Relaxed structures from a DFT study of W substituting for Si at the (113) twin boundary in C54 TiSi2

They can include metastable forms and reference structures, such as a clean host or a free molecule. Learned potentials proposed many of the starting structures, and made any amorphous part.

A slab (96 Si and 48 Ti atoms), relaxed in r2SCAN with the first 20 atoms held:
144
Lattice="9.5151 0 0 3.6002 7.5218 0 0 0 40.75" pbc="T T F"
Si 5.832 3.123 18.405
Si 10.589 3.123 18.405
Si 4.633 6.003 18.535
Si 9.391 6.003 18.535
Ti 3.577 1.875 18.972
Ti 8.335 1.875 18.972
Si 1.158 0.936 19.682
Si 5.915 0.936 19.682
Ti 2.395 4.929 19.682
Ti 7.152 4.929 19.682
Si 4.847 6.037 20.796
Si 9.605 6.037 20.796
Si 2.337 2.722 20.983
Si 7.095 2.722 20.983
Si 7.171 7.128 21.169
Si 11.928 7.128 21.169
Ti 4.743 3.61 21.492
Ti 9.501 3.61 21.492
Ti 1.103 0.764 22.145
Ti 5.861 0.764 22.145
Si 5.987 4.738 6.462
Si 10.592 4.876 6.525
Si 9.454 1.361 6.719
Si 2.548 1.43 6.817
Si 4.76 6.742 6.789
Si 7.022 1.189 6.954
Ti 8.329 3.753 7.263
Ti 3.561 3.967 7.255
Ti 7.133 6.721 7.873
Ti 11.977 6.704 7.873
Si 10.722 3.006 8.035
Si 5.895 2.885 8.066
Si 9.53 5.658 8.552
Si 4.869 5.521 8.8
Si 3.72 1.575 8.86
Si 8.317 1.564 8.982
Ti 1.207 0.488 9.431
Si 7.159 4.489 9.426
Si 2.403 4.528 9.472
Ti 5.979 0.473 9.56
Ti 9.54 3.4 10.223
Ti 4.787 3.38 10.264
Si 7.204 6.839 10.403
Si 11.967 6.819 10.416
Si 2.421 2.202 10.969
Si 7.147 2.218 11.051
Si 4.758 5.732 11.241
Si 9.526 5.747 11.157
Si 9.527 1.101 11.722
Si 4.743 1.106 11.755
Ti 2.415 4.577 11.985
Ti 7.165 4.587 11.978
Ti 6.003 7.492 12.553
Ti 10.76 7.489 12.551
Si 4.818 3.416 12.796
Si 9.571 3.424 12.766
Si 8.404 6.338 13.338
Si 3.625 6.341 13.36
Si 2.356 2.326 13.521
Si 7.12 2.318 13.546
Si 5.946 5.225 14.102
Si 10.693 5.225 14.097
Ti 4.765 1.168 14.308
Ti 9.523 1.169 14.292
Ti 3.584 4.082 14.92
Ti 8.346 4.082 14.915
Si 2.414 0.016 15.097
Si 7.174 0.013 15.098
Si 5.987 2.914 15.728
Si 10.748 2.911 15.719
Si 3.564 6.451 15.869
Si 8.318 6.451 15.86
Si 3.537 1.815 16.437
Si 8.298 1.814 16.434
Ti 5.988 5.265 16.632
Ti 10.745 5.264 16.631
Ti 1.19 0.714 17.246
Ti 5.946 0.714 17.244
Si 3.604 4.074 17.487
Si 8.363 4.074 17.485
Si 7.144 7.068 18.03
Si 11.9 7.069 18.027
Si 2.359 4.873 22.313
Si 7.117 4.873 22.313
Si 3.531 1.903 22.947
Si 8.288 1.903 22.947
Si 4.797 5.929 23.193
Si 9.555 5.929 23.193
Si 5.938 3.077 23.69
Si 10.695 3.076 23.69
Ti 7.149 7.059 23.85
Ti 11.906 7.059 23.849
Ti 3.537 4.167 24.487
Ti 8.294 4.167 24.487
Si 1.135 0.722 24.682
Si 5.893 0.722 24.682
Si 5.935 5.322 25.295
Si 10.693 5.322 25.295
Si 3.59 1.814 25.456
Si 8.347 1.814 25.456
Si 3.601 6.434 26.025
Si 8.359 6.434 26.025
Ti 5.945 2.955 26.239
Ti 10.702 2.955 26.239
Ti 2.353 0.064 26.827
Ti 7.111 0.064 26.827
Si 3.537 4.113 27.023
Si 8.295 4.113 27.023
Si 4.709 1.211 27.621
Si 9.466 1.211 27.62
Si 5.956 5.233 27.771
Si 10.714 5.233 27.771
Si 2.409 2.306 28.388
Si 7.166 2.306 28.387
Ti 3.584 6.381 28.567
Ti 8.342 6.381 28.567
Ti 4.761 3.463 29.155
Ti 9.518 3.463 29.155
Si 5.947 7.505 29.391
Si 10.704 7.505 29.391
Si 2.343 4.604 29.873
Si 7.101 4.604 29.873
Si 4.792 1.081 30.145
Si 9.55 1.081 30.145
Si 4.756 5.743 30.722
Si 9.514 5.743 30.722
Ti 2.425 2.244 30.959
Ti 7.183 2.244 30.959
Ti 7.084 6.909 31.614
Ti 11.842 6.909 31.614
Si 4.835 3.434 31.696
Si 9.593 3.434 31.696
Si 2.54 4.46 32.239
Si 7.298 4.46 32.239
Si 1.028 0.502 32.331
Si 5.786 0.502 32.331
Si 3.874 1.882 33.248
Si 8.632 1.882 33.248
Ti 4.719 5.645 33.245
Ti 9.476 5.645 33.245
Ti 1.47 2.779 33.714
Ti 6.228 2.779 33.714
Si 7.046 5.504 34.253
Si 11.804 5.504 34.253
